Relaxed structures: R3m MoS2(0001) on P-62m CaP(10-10)

10 cells of MoS2(0001) on 2 of CaP(10-10), with [10-10] along [0001]; the film is strained by +3.6% and −4.0% in the plane and +0.6% along its normal. The learned potential PET-MAD placed the film on the substrate, for up to three pairs of terminations. DFT then relaxed up to 6 Å on each side of the interface, with the rest of the substrate held and the rest of the film rigid, and the same atoms of each slab alone.

The interface (48 Ca, 40 Mo, 48 P and 80 S atoms), relaxed in r2SCAN+rVV10:
216
Lattice="5.7042 0 0 0 15.2519 0 0 0 61.44" pbc="T T F"
Ca 2.852 5.466 6.528
Ca 2.852 13.092 6.528
P 1.105 7.566 6.562
P 4.591 7.575 6.561
P 1.105 15.192 6.562
P 4.591 15.201 6.561
Ca 0.001 2.434 6.804
Ca 0.001 10.06 6.804
P 1.726 3.79 8.648
P 3.979 3.786 8.645
P 1.726 11.416 8.648
P 3.979 11.412 8.645
Ca 2.852 1.046 8.696
Ca 2.852 8.672 8.696
Ca 5.702 6.144 8.764
Ca 5.702 13.77 8.764
Ca 0 2.622 10.758
Ca 0 10.248 10.758
P 1.147 0 10.908
P 4.557 0 10.908
P 1.147 7.626 10.908
P 4.557 7.626 10.908
Ca 2.852 5.176 11.068
Ca 2.852 12.802 11.068
Ca 2.852 1.363 12.95
Ca 2.852 8.989 12.95
P 1.147 3.813 13.11
P 4.557 3.813 13.11
P 1.147 11.439 13.11
P 4.557 11.439 13.11
Ca 0 6.451 13.276
Ca 0 14.077 13.276
P 1.734 0 15.311
P 3.97 0 15.311
Ca 0 2.349 15.311
Ca 2.852 4.9 15.311
P 1.734 7.626 15.311
P 3.97 7.626 15.311
Ca 0 9.975 15.311
Ca 2.852 12.526 15.311
Ca 0 6.451 17.346
Ca 0 14.077 17.346
P 1.147 3.813 17.512
P 4.557 3.813 17.512
P 1.147 11.439 17.512
P 4.557 11.439 17.512
Ca 2.852 1.363 17.672
Ca 2.852 8.989 17.672
Ca 2.852 5.176 19.555
Ca 2.852 12.802 19.555
P 1.147 0 19.714
P 4.557 0 19.714
P 1.147 7.626 19.714
P 4.557 7.626 19.714
Ca 0 2.638 19.881
Ca 0 10.264 19.881
Ca 2.852 1.087 21.915
P 1.734 3.813 21.915
P 3.97 3.813 21.915
Ca 0 6.162 21.915
Ca 2.852 8.713 21.915
P 1.734 11.439 21.915
P 3.97 11.439 21.915
Ca 0 13.788 21.915
Ca 0 2.638 23.95
Ca 0 10.264 23.95
P 1.147 0 24.117
P 4.557 0 24.117
P 1.147 7.626 24.117
P 4.557 7.626 24.117
Ca 2.852 5.176 24.276
Ca 2.852 12.802 24.276
Ca 2.864 1.367 26.166
P 1.168 3.834 26.249
Ca 2.864 8.986 26.173
P 4.572 3.83 26.252
P 1.16 11.456 26.254
P 4.564 11.457 26.257
Ca 0.018 6.45 26.519
Ca 0.012 14.079 26.514
Ca 0.04 2.288 28.343
Ca 2.909 4.961 28.442
Ca 0.017 9.916 28.356
Ca 2.873 12.589 28.445
P 1.749 0.021 28.616
P 3.984 0.036 28.595
P 1.755 7.631 28.601
P 4.005 7.637 28.625
P 1.196 3.844 30.372
P 4.737 3.88 30.377
P 1.108 11.508 30.388
P 4.635 11.465 30.414
Ca 5.685 14.028 30.617
Ca 0.083 6.394 30.745
Ca 2.849 9.295 30.747
Ca 2.925 1.702 30.839
S 3.991 0.311 33.281
S 1.109 1.862 33.255
S 3.959 3.398 33.283
S 1.116 4.941 33.289
S 3.976 6.472 33.264
S 1.134 8.007 33.281
S 1.133 14.059 33.325
S 4.001 9.523 33.353
S 1.146 11.029 33.375
S 3.982 12.541 33.358
Mo 2.993 1.88 34.842
Mo 0.148 3.397 34.826
Mo 3.007 4.922 34.83
Mo 0.17 0.356 34.868
Mo 0.151 6.461 34.859
Mo 3.004 7.97 34.875
Mo 0.182 9.507 34.91
Mo 3.006 11.034 34.92
Mo 0.167 12.545 34.915
Mo 3.003 14.07 34.895
S 3.983 0.372 36.409
S 1.131 1.895 36.402
S 3.973 3.402 36.399
S 1.127 4.919 36.391
S 3.981 6.431 36.406
S 1.135 7.955 36.433
S 1.129 14.097 36.448
S 3.99 9.484 36.451
S 1.135 11.025 36.486
S 3.986 12.564 36.472
S 2.187 0.351 39.503
S 5.039 1.877 39.503
S 2.187 3.402 39.503
S 5.039 4.927 39.503
S 2.187 6.452 39.503
S 5.039 7.977 39.503
S 2.187 9.502 39.503
S 5.039 11.028 39.503
S 2.187 12.553 39.503
S 5.039 14.078 39.503
Mo 4.069 0.35 41.061
Mo 1.217 1.875 41.061
Mo 4.069 3.401 41.061
Mo 1.217 4.926 41.061
Mo 4.069 6.451 41.061
Mo 1.217 7.976 41.061
Mo 4.069 9.501 41.061
Mo 1.217 11.027 41.061
Mo 4.069 12.552 41.061
Mo 1.217 14.077 41.061
S 2.185 0.35 42.618
S 5.037 1.875 42.618
S 2.185 3.401 42.618
S 5.037 4.926 42.618
S 2.185 6.451 42.618
S 5.037 7.976 42.618
S 2.185 9.501 42.618
S 5.037 11.026 42.618
S 2.185 12.552 42.618
S 5.037 14.077 42.618
S 0.285 0.351 45.745
S 3.137 1.877 45.745
S 0.285 3.402 45.745
S 3.137 4.927 45.745
S 0.285 6.452 45.745
S 3.137 7.977 45.745
S 0.285 9.502 45.745
S 3.137 11.028 45.745
S 0.285 12.553 45.745
S 3.137 14.078 45.745
Mo 2.168 0.35 47.303
Mo 5.02 1.875 47.303
Mo 2.168 3.401 47.303
Mo 5.02 4.926 47.303
Mo 2.168 6.451 47.303
Mo 5.02 7.976 47.303
Mo 2.168 9.501 47.303
Mo 5.02 11.027 47.303
Mo 2.168 12.552 47.303
Mo 5.02 14.077 47.303
S 0.284 0.35 48.86
S 3.136 1.875 48.86
S 0.284 3.401 48.86
S 3.136 4.926 48.86
S 0.284 6.451 48.86
S 3.136 7.976 48.86
S 0.284 9.501 48.86
S 3.136 11.026 48.86
S 0.284 12.552 48.86
S 3.136 14.077 48.86
S 4.151 0.354 51.895
S 1.299 1.879 51.895
S 4.151 3.404 51.895
S 1.299 4.93 51.895
S 4.151 6.455 51.895
S 1.299 7.98 51.895
S 4.151 9.505 51.895
S 1.299 11.03 51.895
S 4.151 12.556 51.895
S 1.299 14.081 51.895
Mo 0.329 0.351 53.451
Mo 3.181 1.877 53.451
Mo 0.329 3.402 53.451
Mo 3.181 4.927 53.451
Mo 0.329 6.452 53.451
Mo 3.181 7.977 53.451
Mo 0.329 9.503 53.451
Mo 3.181 11.028 53.451
Mo 0.329 12.553 53.451
Mo 3.181 14.078 53.451
S 4.149 0.352 55.009
S 1.297 1.877 55.009
S 4.149 3.402 55.009
S 1.297 4.928 55.009
S 4.149 6.453 55.009
S 1.297 7.978 55.009
S 4.149 9.503 55.009
S 1.297 11.028 55.009
S 4.149 12.554 55.009
S 1.297 14.079 55.009

The strained slab of R3m MoS2(0001) alone (40 Mo and 80 S atoms), relaxed in r2SCAN+rVV10:
120
Lattice="5.7042 0 0 0 15.2519 0 0 0 35.84" pbc="T T F"
S 4.002 0.342 7.087
S 1.15 1.868 7.087
S 4.002 3.393 7.087
S 1.149 4.918 7.086
S 4.002 6.443 7.086
S 1.15 7.968 7.087
S 4.002 9.493 7.087
S 1.15 11.019 7.086
S 4.002 12.544 7.086
S 1.15 14.069 7.087
Mo 0.181 0.342 8.644
Mo 3.033 1.867 8.644
Mo 0.181 3.392 8.645
Mo 3.033 4.918 8.644
Mo 0.181 6.443 8.644
Mo 3.033 7.968 8.645
Mo 0.181 9.493 8.645
Mo 3.033 11.018 8.644
Mo 0.181 12.543 8.645
Mo 3.034 14.068 8.645
S 4.003 0.344 10.201
S 1.151 1.87 10.201
S 4.003 3.395 10.201
S 1.151 4.92 10.201
S 4.003 6.445 10.202
S 1.151 7.97 10.202
S 4.003 9.496 10.201
S 1.152 11.021 10.201
S 4.003 12.545 10.201
S 1.152 14.07 10.201
S 2.161 0.35 13.248
S 5.013 1.876 13.248
S 2.161 3.401 13.248
S 5.013 4.926 13.248
S 2.161 6.451 13.248
S 5.013 7.976 13.248
S 2.161 9.502 13.248
S 5.013 11.027 13.248
S 2.161 12.552 13.248
S 5.013 14.077 13.248
Mo 4.043 0.349 14.805
Mo 1.191 1.874 14.805
Mo 4.043 3.4 14.805
Mo 1.191 4.925 14.805
Mo 4.043 6.45 14.805
Mo 1.191 7.975 14.805
Mo 4.043 9.501 14.805
Mo 1.191 11.026 14.805
Mo 4.043 12.551 14.805
Mo 1.191 14.076 14.805
S 2.159 0.349 16.363
S 5.011 1.874 16.363
S 2.159 3.4 16.363
S 5.011 4.925 16.363
S 2.159 6.45 16.363
S 5.011 7.975 16.363
S 2.159 9.5 16.363
S 5.011 11.025 16.363
S 2.159 12.551 16.363
S 5.011 14.076 16.363
S 0.259 0.35 19.489
S 3.111 1.876 19.489
S 0.259 3.401 19.489
S 3.111 4.926 19.489
S 0.259 6.451 19.489
S 3.111 7.976 19.489
S 0.259 9.502 19.489
S 3.111 11.027 19.489
S 0.259 12.552 19.489
S 3.111 14.077 19.489
Mo 2.142 0.349 21.047
Mo 4.994 1.874 21.047
Mo 2.142 3.4 21.047
Mo 4.994 4.925 21.047
Mo 2.142 6.45 21.047
Mo 4.994 7.975 21.047
Mo 2.142 9.501 21.047
Mo 4.994 11.026 21.047
Mo 2.142 12.551 21.047
Mo 4.994 14.076 21.047
S 0.258 0.349 22.605
S 3.11 1.874 22.605
S 0.258 3.4 22.605
S 3.11 4.925 22.605
S 0.258 6.45 22.605
S 3.11 7.975 22.605
S 0.258 9.5 22.605
S 3.11 11.025 22.605
S 0.258 12.551 22.605
S 3.11 14.076 22.605
S 4.125 0.353 25.64
S 1.273 1.878 25.64
S 4.125 3.404 25.64
S 1.273 4.929 25.64
S 4.125 6.454 25.64
S 1.273 7.979 25.64
S 4.125 9.504 25.64
S 1.273 11.03 25.64
S 4.125 12.555 25.64
S 1.273 14.08 25.64
Mo 0.302 0.351 27.196
Mo 3.155 1.876 27.196
Mo 0.302 3.401 27.196
Mo 3.155 4.926 27.196
Mo 0.302 6.451 27.196
Mo 3.155 7.977 27.196
Mo 0.302 9.502 27.196
Mo 3.155 11.027 27.196
Mo 0.302 12.552 27.196
Mo 3.155 14.077 27.196
S 4.123 0.351 28.754
S 1.271 1.876 28.754
S 4.123 3.401 28.754
S 1.271 4.927 28.754
S 4.123 6.452 28.754
S 1.271 7.977 28.754
S 4.123 9.502 28.754
S 1.271 11.027 28.754
S 4.123 12.553 28.754
S 1.271 14.078 28.754
